Relaxed surfaces of ThRu2PGe (I4mm)

Miller indices refer to the conventional cell with roughly a = 4.2 Å, c = 9.9 Å. A slab's termination, or an adsorbate's site, needn't be the most stable one. Unless it was free, the lattice is the bulk crystal's, which may come from another functional.

A (001) slab with N added as an adsorbate (Ge4NP4Ru8Th4), relaxed in RPBE with the first 12 atoms held:
21
Lattice="4.2014 4.2014 0 -4.2014 4.2014 0 0 0 24.414" pbc="T T F"
Ge 0 0 6.657
Ge 0 4.201 6.657
Ru 0 2.101 7.987
Ru -2.101 4.201 7.987
Ru 2.101 4.201 7.987
Ru 0 6.302 7.987
P -2.101 2.101 8.989
P 2.101 2.101 8.989
Th 0 0 10.311
Th 0 4.201 10.311
Ge -2.101 2.101 11.603
Ge 2.101 2.101 11.603
Ru 0 2.167 12.89
Ru -2.094 4.213 13.009
Ru 2.094 4.213 13.009
Ru 0 6.289 13.077
P 0 8.384 14.069
P 0 4.182 14.275
Th -1.913 1.945 15.165
Th 1.913 1.945 15.165
N 0 0.593 15.724

A (001) slab with N added as an adsorbate (Ge4NP4Ru8Th4), relaxed in RPBE with the first 12 atoms held:
21
Lattice="4.2014 4.2014 0 -4.2014 4.2014 0 0 0 24.414" pbc="T T F"
Ge 0 0 6.657
Ge 0 4.201 6.657
Ru 0 2.101 7.987
Ru -2.101 4.201 7.987
Ru 2.101 4.201 7.987
Ru 0 6.302 7.987
P -2.101 2.101 8.989
P 2.101 2.101 8.989
Th 0 0 10.311
Th 0 4.201 10.311
Ge -2.101 2.101 11.603
Ge 2.101 2.101 11.603
Ru 0.006 2.064 12.944
Ru 2.138 4.195 12.944
Ru -2.112 4.198 13.045
Ru 0.004 6.313 13.045
P -0.013 4.214 14.073
P -0.009 0.009 14.279
Th -2.078 2.078 15.11
Th 1.907 2.295 15.196
N 0.297 3.905 15.742
